Relaxed structures: Fm-3m ZrB12(110) on Im-3m Cs(110)

2 cells of ZrB12(110) on 3 of Cs(110), with [1-10] along [1-1-1]; the film is strained by +2.1% and +2.1% in the plane and −0.3% along its normal. The learned potential PET-MAD placed the film on the substrate, for up to three pairs of terminations. DFT then relaxed up to 6 Å on each side of the interface, with the rest of the substrate held and the rest of the film rigid, and the same atoms of each slab alone.

The interface (96 B, 9 Cs and 8 Zr atoms), relaxed in r2SCAN+rVV10:
113
Lattice="5.3352 0 0 0 15.0902 0 0 0 34.56" pbc="T T F"
Cs 0.001 -0.001 6.711
Cs 3.558 5.029 6.711
Cs 1.78 10.059 6.711
Cs 1.778 2.515 11.06
Cs 0 7.545 11.06
Cs 3.557 12.575 11.06
Cs 1.154 10.003 16.47
Cs 4.485 6.025 16.666
Cs 4.509 13.95 16.686
B 3.556 9.105 18.733
B 3.562 10.881 18.733
B 3.573 1.565 18.769
B 3.568 3.337 18.77
B 2.134 6.219 18.81
B 2.132 13.77 18.812
B 5.142 1.034 18.899
B 5.136 3.873 18.897
B 5.086 8.513 18.874
B 5.096 11.463 18.88
B 0.882 7.372 19.341
B 0.891 12.602 19.349
B 0.889 5.058 19.365
B 0.898 14.946 19.371
B 2.678 0.169 19.469
B 2.67 4.731 19.472
B 2.658 7.715 19.484
B 2.667 12.274 19.478
B 4.779 2.453 19.728
B 4.764 9.989 19.69
B 3.5 6.223 20.126
B 3.507 13.766 20.121
B 5.242 6.224 20.249
B 5.251 13.766 20.24
Zr 1.788 2.446 20.501
Zr 1.826 10.001 20.556
B 2.715 4.926 21.262
B 0.872 5.064 21.273
B 0.881 7.39 21.266
B 2.723 7.518 21.269
B 2.727 12.474 21.268
B 0.883 12.6 21.267
B 0.875 14.926 21.274
B 2.72 15.061 21.261
B 4.673 2.449 21.385
B 4.656 9.994 21.355
B 3.603 1.173 22.111
B 3.603 3.725 22.111
B 1.905 6.224 22.141
B 3.612 8.715 22.115
B 3.612 11.274 22.114
B 1.905 13.766 22.142
B 0.06 1.052 22.166
B 0.059 3.847 22.166
B 0.073 8.614 22.155
B 0.074 11.375 22.154
B 0.923 2.449 22.909
B 2.676 2.449 22.944
B 0.938 9.995 22.931
B 2.686 9.995 22.953
Zr 4.42 6.236 23.133
Zr 4.423 13.744 23.131
B 0.066 1.178 23.917
B 3.599 1.2 23.913
B 0.067 3.72 23.916
B 3.601 3.699 23.912
B 1.805 6.222 23.869
B 0.066 8.723 23.917
B 3.599 8.745 23.913
B 3.601 11.245 23.912
B 0.067 11.265 23.916
B 1.805 13.767 23.869
B 2.692 0.001 24.704
B 2.693 4.9 24.7
B 2.692 7.546 24.704
B 2.693 12.445 24.7
B 4.55 2.449 24.838
B 0.912 4.924 24.772
B 0.911 7.519 24.771
B 4.55 9.994 24.838
B 0.912 12.469 24.772
B 0.911 15.065 24.771
Zr 1.885 2.458 25.353
Zr 1.885 10.003 25.353
B 3.526 6.221 25.545
B 5.272 6.223 25.522
B 3.526 13.766 25.545
B 5.272 13.768 25.522
B 2.631 0.022 26.471
B 2.633 4.878 26.468
B 2.631 7.567 26.471
B 2.633 12.423 26.468
B 4.722 2.445 26.571
B 0.809 5.149 26.623
B 0.808 7.291 26.626
B 4.722 9.991 26.571
B 0.809 12.694 26.623
B 0.808 14.836 26.626
B 1.987 6.222 27.319
B 1.987 13.767 27.319
B 3.544 1.165 27.412
B 3.541 3.724 27.398
B 3.544 8.71 27.412
B 3.541 11.27 27.398
B 5.223 0.998 27.468
B 5.223 3.893 27.464
B 5.223 8.543 27.468
B 5.223 11.438 27.464
B 0.807 2.449 27.759
B 2.491 2.442 27.844
Zr 4.279 6.218 27.824
B 0.807 9.994 27.759
B 2.491 9.988 27.844
Zr 4.279 13.763 27.824

The strained slab of Fm-3m ZrB12(110) alone (96 B and 8 Zr atoms), relaxed in r2SCAN+rVV10:
104
Lattice="5.3352 0 0 0 15.0902 0 0 0 22.4" pbc="T T F"
B 0.062 1.572 6.623
B 0.061 3.317 6.624
B 0.062 9.117 6.623
B 0.061 10.862 6.623
B 3.823 1.006 6.719
B 3.82 3.881 6.722
B 3.822 8.552 6.719
B 3.82 11.427 6.722
B 1.457 6.217 6.807
B 1.457 13.762 6.807
B 2.758 5.064 7.206
B 2.76 7.37 7.204
B 2.758 12.61 7.206
B 2.76 14.914 7.204
B 0.937 0.189 7.3
B 0.936 4.701 7.299
B 0.938 7.734 7.3
B 0.936 12.246 7.299
B 4.149 2.443 7.535
B 4.149 9.989 7.535
B 0.118 6.218 7.983
B 0.118 13.763 7.984
B 3.728 6.217 8.103
B 3.728 13.762 8.104
Zr 1.911 2.448 8.336
Zr 1.911 9.993 8.336
B 0.965 0.009 9.082
B 0.964 4.882 9.082
B 2.788 5.094 9.141
B 2.789 7.34 9.141
B 0.965 7.554 9.082
B 0.964 12.428 9.082
B 2.788 12.639 9.141
B 2.789 14.885 9.141
B 4.282 2.445 9.219
B 4.282 9.99 9.219
B 0.067 1.197 9.948
B 0.066 3.693 9.948
B 0.067 8.742 9.948
B 0.066 11.238 9.948
B 3.612 1.036 10.007
B 3.611 3.853 10.006
B 1.669 6.217 9.981
B 3.612 8.581 10.007
B 3.611 11.398 10.006
B 1.669 13.763 9.981
B 2.743 2.444 10.731
B 2.743 9.989 10.731
B 0.988 2.445 10.815
B 0.988 9.99 10.815
Zr 4.471 6.206 11.004
Zr 4.471 13.751 11.004
B 1.788 6.217 11.716
B 1.788 13.762 11.716
B 0.049 1.173 11.763
B 3.582 1.195 11.76
B 0.05 3.716 11.763
B 3.584 3.695 11.758
B 0.049 8.718 11.763
B 3.582 8.74 11.76
B 3.584 11.24 11.758
B 0.05 11.261 11.763
B 2.676 4.895 12.546
B 2.676 12.44 12.546
B 0.895 4.919 12.618
B 0.894 7.515 12.618
B 2.675 7.541 12.551
B 0.895 12.464 12.618
B 0.894 15.06 12.618
B 2.675 15.086 12.551
B 4.533 2.444 12.685
B 4.533 9.989 12.685
Zr 1.868 2.453 13.2
Zr 1.868 9.998 13.2
B 3.509 6.216 13.392
B 5.255 6.219 13.369
B 3.509 13.761 13.392
B 5.255 13.764 13.369
B 2.614 0.017 14.318
B 2.616 4.873 14.314
B 2.614 7.562 14.318
B 2.616 12.418 14.314
B 4.705 2.441 14.417
B 4.705 9.986 14.417
B 0.792 5.144 14.47
B 0.791 7.287 14.472
B 0.792 12.69 14.47
B 0.791 14.832 14.472
B 3.524 3.72 15.245
B 1.97 6.217 15.166
B 3.524 11.265 15.245
B 1.97 13.762 15.166
B 5.206 0.994 15.315
B 3.527 1.161 15.259
B 5.206 3.889 15.31
B 5.206 8.539 15.315
B 3.527 8.706 15.259
B 5.206 11.434 15.31
B 0.79 2.444 15.606
B 0.79 9.989 15.606
B 2.474 2.438 15.691
Zr 4.262 6.213 15.67
B 2.474 9.983 15.691
Zr 4.262 13.758 15.67

The interface (96 B, 9 Cs and 8 Zr atoms), relaxed in r2SCAN+rVV10:
113
Lattice="5.3352 0 0 0 15.0902 0 0 0 34.56" pbc="T T F"
Cs 0.001 -0.001 6.773
Cs 3.558 5.029 6.773
Cs 1.78 10.059 6.773
Cs 1.778 2.515 11.123
Cs 0 7.545 11.123
Cs 3.557 12.575 11.123
Cs 2.715 10.302 16.218
Cs 0.051 0.753 16.329
Cs 0.026 4.74 16.28
Zr 2.8 6.543 18.844
B 0.968 2.802 18.927
B 4.572 2.817 18.895
B 4.57 10.225 18.91
Zr 2.778 14.047 18.89
B 0.958 10.247 18.953
B 5.261 6.551 19.087
B 1.88 1.365 19.2
B 3.573 4.148 19.201
B 1.895 4.219 19.159
B 1.887 8.838 19.192
B 3.564 8.907 19.223
B 1.873 11.677 19.235
B 5.268 14.054 19.221
B 3.594 1.437 19.261
B 3.589 11.609 19.282
B 2.567 2.787 20.021
B 0.957 5.494 20.013
B 0.957 7.573 20.037
B 0.94 0.139 20.081
B 4.496 5.327 20.116
B 4.49 7.733 20.13
B 2.581 10.264 20.053
B 0.938 12.9 20.104
B 4.486 0.241 20.159
B 4.484 12.804 20.169
B 1.85 6.524 21.144
B 3.569 6.525 21.13
B 1.833 14.072 21.135
B 3.577 14.07 21.122
Zr 5.322 2.579 21.253
Zr 5.322 10.48 21.259
B 2.642 2.752 21.771
B 2.647 10.3 21.791
B 0.897 0.259 21.923
B 0.883 5.221 21.87
B 4.455 5.213 21.915
B 0.885 7.828 21.88
B 4.455 7.836 21.92
B 0.9 12.796 21.933
B 4.441 0.267 21.967
B 4.443 12.788 21.97
B 1.757 1.483 22.712
B 3.562 1.498 22.733
B 1.753 4.018 22.694
B 3.573 3.988 22.707
B 1.756 9.032 22.7
B 3.575 9.059 22.715
B 1.759 11.573 22.719
B 3.565 11.557 22.737
B 0.004 6.524 22.818
B 0.007 14.074 22.844
B 0.879 2.754 23.627
B 4.496 2.753 23.627
Zr 2.686 6.526 23.625
B 0.879 10.299 23.627
B 4.496 10.298 23.627
Zr 2.686 14.071 23.625
B 1.783 1.432 24.49
B 3.587 1.501 24.519
B 3.584 4.008 24.515
B 1.779 4.074 24.492
B 5.329 6.525 24.51
B 1.783 8.977 24.49
B 3.587 9.046 24.519
B 1.779 11.619 24.492
B 3.584 11.553 24.515
B 5.329 14.07 24.51
B 2.559 2.755 25.327
B 4.489 5.19 25.349
B 2.559 10.3 25.327
B 4.489 12.735 25.349
B 0.943 0.25 25.388
B 4.489 0.315 25.352
B 0.94 5.256 25.392
B 0.943 7.795 25.388
B 4.489 7.86 25.352
B 0.94 12.801 25.392
Zr 0.049 2.757 26.015
Zr 0.049 10.302 26.015
B 1.932 6.525 26.208
B 1.932 14.07 26.208
B 3.675 6.524 26.374
B 3.675 14.069 26.374
B 2.305 2.758 27.045
B 2.305 10.303 27.045
B 4.478 0.475 27.136
B 4.487 5.029 27.126
B 4.478 8.02 27.136
B 4.487 12.574 27.126
B 0.992 5.543 27.326
B 0.991 7.518 27.314
B 0.992 13.088 27.326
B 0.991 15.063 27.314
B 2.034 1.216 27.698
B 2.046 4.306 27.706
B 4.925 6.527 27.736
B 2.034 8.761 27.698
B 2.046 11.851 27.706
B 4.925 14.072 27.736
B 3.62 1.894 27.772
B 3.624 3.618 27.773
B 3.62 9.439 27.772
B 3.624 11.163 27.773

The strained slab of Fm-3m ZrB12(110) alone (96 B and 8 Zr atoms), relaxed in r2SCAN+rVV10:
104
Lattice="5.3352 0 0 0 15.0902 0 0 0 22.4" pbc="T T F"
B 4.725 2.733 6.705
Zr 2.9 6.517 6.686
B 4.724 10.278 6.706
Zr 2.9 14.062 6.686
B 1.036 2.752 6.822
B 1.036 10.297 6.822
B 1.958 1.318 7.08
B 1.962 4.177 7.079
B 5.178 6.522 7.129
B 1.958 8.863 7.08
B 1.962 11.722 7.08
B 5.178 14.068 7.129
B 3.622 1.501 7.177
B 3.628 3.99 7.196
B 3.622 9.046 7.176
B 3.628 11.536 7.196
B 0.999 0.025 7.916
B 1 5.474 7.918
B 0.999 7.57 7.916
B 1 13.019 7.919
B 2.47 2.75 7.995
B 2.47 10.295 7.995
B 4.538 0.307 8.086
B 4.539 5.194 8.09
B 4.538 7.852 8.085
B 4.539 12.739 8.09
B 1.896 6.524 9.017
B 3.631 6.524 8.978
B 1.896 14.069 9.017
B 3.631 14.069 8.978
Zr 5.29 2.764 9.171
Zr 5.29 10.309 9.171
B 2.626 2.753 9.715
B 2.626 10.298 9.715
B 0.914 0.268 9.78
B 0.913 5.239 9.783
B 0.914 7.813 9.78
B 0.913 12.784 9.783
B 4.466 0.285 9.855
B 4.466 5.224 9.861
B 4.466 7.83 9.855
B 4.466 12.769 9.861
B 1.755 1.471 10.623
B 3.568 1.5 10.64
B 1.754 4.035 10.624
B 3.568 4.006 10.641
B 1.755 9.016 10.622
B 3.569 9.045 10.64
B 1.754 11.58 10.624
B 3.568 11.551 10.641
B 0.023 6.527 10.73
B 0.023 14.072 10.73
B 0.878 2.753 11.537
B 4.495 2.752 11.536
Zr 2.685 6.525 11.535
B 0.878 10.298 11.537
B 4.495 10.297 11.536
Zr 2.685 14.07 11.535
B 1.782 1.431 12.4
B 3.586 1.5 12.429
B 3.584 4.007 12.425
B 1.778 4.073 12.402
B 5.328 6.524 12.42
B 1.782 8.976 12.4
B 3.586 9.045 12.429
B 1.778 11.618 12.402
B 3.584 11.552 12.425
B 5.328 14.069 12.42
B 2.558 2.753 13.237
B 2.558 10.299 13.237
B 0.942 0.249 13.298
B 4.488 0.314 13.262
B 4.488 5.189 13.259
B 0.939 5.255 13.302
B 0.942 7.794 13.298
B 4.488 7.859 13.262
B 4.488 12.734 13.259
B 0.939 12.8 13.302
Zr 0.048 2.756 13.924
Zr 0.048 10.301 13.924
B 1.931 6.524 14.117
B 1.931 14.069 14.117
B 3.674 6.523 14.284
B 3.674 14.068 14.284
B 4.477 0.474 15.046
B 2.304 2.757 14.955
B 4.486 5.028 15.036
B 4.477 8.019 15.046
B 2.304 10.302 14.955
B 4.486 12.573 15.036
B 0.991 5.542 15.236
B 0.99 7.517 15.224
B 0.991 13.087 15.236
B 0.99 15.062 15.224
B 2.033 1.214 15.608
B 2.045 4.305 15.616
B 4.924 6.526 15.646
B 2.033 8.759 15.608
B 2.045 11.85 15.616
B 4.924 14.071 15.646
B 3.619 1.892 15.682
B 3.623 3.617 15.683
B 3.619 9.438 15.682
B 3.623 11.162 15.683

The interface (96 B, 9 Cs and 8 Zr atoms), relaxed in r2SCAN+rVV10:
113
Lattice="5.3352 0 0 0 15.0902 0 0 0 34.56" pbc="T T F"
Cs 0.001 -0.001 6.722
Cs 3.558 5.029 6.722
Cs 1.78 10.059 6.722
Cs 1.778 2.515 11.072
Cs 0 7.545 11.072
Cs 3.557 12.575 11.072
Cs 3.494 5.073 15.299
Cs 1.452 0.029 16.081
Cs 1.056 10.018 16.127
B 0.962 5.045 17.849
B 0.061 3.53 17.913
B 0.054 6.56 17.916
B 4.688 12.178 17.873
B 3.232 13.092 17.876
B 3.351 11.319 18.127
B 3.824 3.905 18.238
B 3.795 6.241 18.233
B 4.555 13.969 18.151
B 2.574 5.053 18.418
B 0.914 2.238 18.474
B 0.845 7.855 18.538
B 2.107 12.52 18.84
B 0.476 12.757 18.837
Zr 4.047 1.344 19.197
Zr 3.83 8.81 19.198
B 4.723 11.368 19.593
B 3.196 13.9 19.584
B 1.324 1.273 19.667
B 4.846 3.752 19.707
B 4.798 6.422 19.686
B 1.248 8.878 19.686
B 3.089 3.868 19.786
B 3.044 6.266 19.772
B 3 11.318 19.832
B 4.907 13.921 19.852
B 2.277 0.029 20.471
B 0.266 10.15 20.509
B 0.389 2.571 20.58
B 2.213 2.633 20.585
B 2.154 7.494 20.601
B 0.312 7.595 20.573
B 2.121 10.103 20.61
B 0.426 0.035 20.66
B 4.146 5.083 20.657
B 3.949 12.619 20.667
B 3.104 1.307 21.485
B 4.83 1.309 21.512
B 3.021 8.81 21.506
B 4.748 8.863 21.474
Zr 1.32 5.017 21.587
Zr 1.29 12.516 21.598
B 4.026 5.08 22.321
B 0.351 10.136 22.327
B 3.973 12.621 22.308
B 2.172 15.072 22.288
B 0.362 0.043 22.42
B 0.396 2.596 22.37
B 2.207 2.573 22.372
B 2.15 7.522 22.371
B 0.336 7.594 22.395
B 2.167 10.122 22.368
B 1.295 1.303 23.208
B 3.061 3.793 23.157
B 4.856 3.782 23.185
B 3.059 6.346 23.171
B 4.847 6.371 23.237
B 1.295 8.848 23.208
B 3.061 11.338 23.157
B 4.856 11.328 23.185
B 3.059 13.891 23.171
B 4.847 13.916 23.237
B 0.425 5.065 24.045
B 2.158 5.073 24.033
B 0.425 12.61 24.045
B 2.158 12.618 24.033
Zr 3.871 1.401 24.091
Zr 3.871 8.946 24.091
B 1.268 1.281 24.857
B 3.031 3.804 24.929
B 1.268 8.826 24.857
B 3.031 11.349 24.929
B 4.856 3.781 24.985
B 3.08 6.33 24.961
B 4.856 11.326 24.985
B 3.08 13.876 24.961
B 4.902 6.297 25.092
B 4.902 13.842 25.092
B 2.234 0.034 25.708
B 2.234 7.579 25.708
B 0.344 2.5 25.784
B 2.11 2.602 25.776
B 0.344 10.045 25.784
B 2.11 10.147 25.776
B 0.469 0.026 25.919
B 3.927 5.03 25.948
B 0.469 7.571 25.919
B 3.927 12.575 25.948
Zr 1.32 5.065 26.306
Zr 1.32 12.611 26.306
B 3.025 1.395 26.788
B 3.025 8.94 26.788
B 4.746 1.387 26.87
B 4.746 8.932 26.87
B 1.829 0.149 27.341
B 3.322 4.247 27.264
B 1.829 7.694 27.341
B 3.322 11.792 27.264
B 1.065 2.028 27.489
B 1.065 9.573 27.489
B 2.371 2.99 27.581
B 2.371 10.535 27.581
B 0.369 0.433 27.723
B 0.369 7.978 27.723

The strained slab of Fm-3m ZrB12(110) alone (96 B and 8 Zr atoms), relaxed in r2SCAN+rVV10:
104
Lattice="5.3352 0 0 0 15.0902 0 0 0 23.04" pbc="T T F"
B 4.806 4.729 6.591
B 4.806 12.274 6.591
B 3.388 4.102 6.842
B 3.468 5.843 6.848
B 5.075 6.466 6.797
B 3.388 11.647 6.842
B 3.468 13.388 6.848
B 5.075 14.011 6.797
B 0.711 0.23 7.111
B 0.711 7.775 7.111
B 2.256 5.07 7.651
B 0.614 5.177 7.663
B 2.256 12.615 7.651
B 0.614 12.722 7.663
Zr 3.929 1.137 7.953
Zr 3.929 8.682 7.953
B 1.222 1.197 8.338
B 4.83 3.838 8.348
B 1.222 8.742 8.338
B 4.83 11.384 8.348
B 3.107 3.696 8.508
B 3.107 11.241 8.508
B 3.136 6.318 8.601
B 4.901 6.309 8.634
B 3.136 13.863 8.601
B 4.901 13.854 8.634
B 0.348 2.553 9.196
B 0.348 10.098 9.196
B 2.195 2.471 9.26
B 2.195 10.016 9.26
B 2.231 0.004 9.36
B 0.402 7.535 9.432
B 2.231 7.55 9.36
B 0.402 15.08 9.432
B 3.969 5.014 9.461
B 3.969 12.559 9.461
B 4.822 1.302 10.228
B 4.822 8.847 10.228
B 3.097 1.278 10.275
Zr 1.399 5.137 10.298
B 3.097 8.823 10.275
Zr 1.399 12.682 10.298
B 0.406 2.604 11.044
B 0.406 10.149 11.044
B 2.2 2.575 11.082
B 4.01 5.064 11.092
B 2.195 7.538 11.131
B 2.2 10.12 11.082
B 4.01 12.609 11.092
B 2.195 15.083 11.131
B 0.376 0.046 11.193
B 0.376 7.591 11.193
B 3.079 3.785 11.916
B 4.874 3.774 11.944
B 3.077 6.338 11.93
B 3.079 11.33 11.916
B 4.874 11.319 11.944
B 3.077 13.883 11.93
B 1.312 1.295 11.967
B 4.864 6.363 11.996
B 1.312 8.84 11.967
B 4.864 13.908 11.996
Zr 3.888 1.393 12.85
B 0.443 5.057 12.804
B 2.175 5.065 12.792
Zr 3.888 8.938 12.85
B 0.443 12.602 12.804
B 2.175 12.61 12.792
B 1.286 1.273 13.617
B 1.286 8.818 13.617
B 3.048 3.796 13.689
B 4.874 3.773 13.744
B 3.098 6.322 13.72
B 3.048 11.341 13.689
B 4.874 11.318 13.744
B 3.098 13.867 13.72
B 4.92 6.289 13.851
B 4.92 13.834 13.851
B 2.252 0.026 14.467
B 0.361 2.491 14.543
B 2.127 2.594 14.536
B 2.252 7.571 14.467
B 0.361 10.037 14.543
B 2.127 10.139 14.536
B 0.487 0.018 14.678
B 3.944 5.022 14.707
B 0.487 7.563 14.678
B 3.944 12.567 14.707
Zr 1.338 5.057 15.065
Zr 1.338 12.602 15.065
B 3.043 1.387 15.548
B 3.043 8.932 15.548
B 4.763 1.379 15.629
B 4.763 8.924 15.629
B 3.339 4.239 16.023
B 3.339 11.784 16.023
B 1.847 0.141 16.1
B 1.847 7.686 16.1
B 1.082 2.02 16.249
B 1.082 9.565 16.249
B 2.388 2.982 16.34
B 2.388 10.527 16.34
B 0.387 0.425 16.482
B 0.387 7.97 16.482
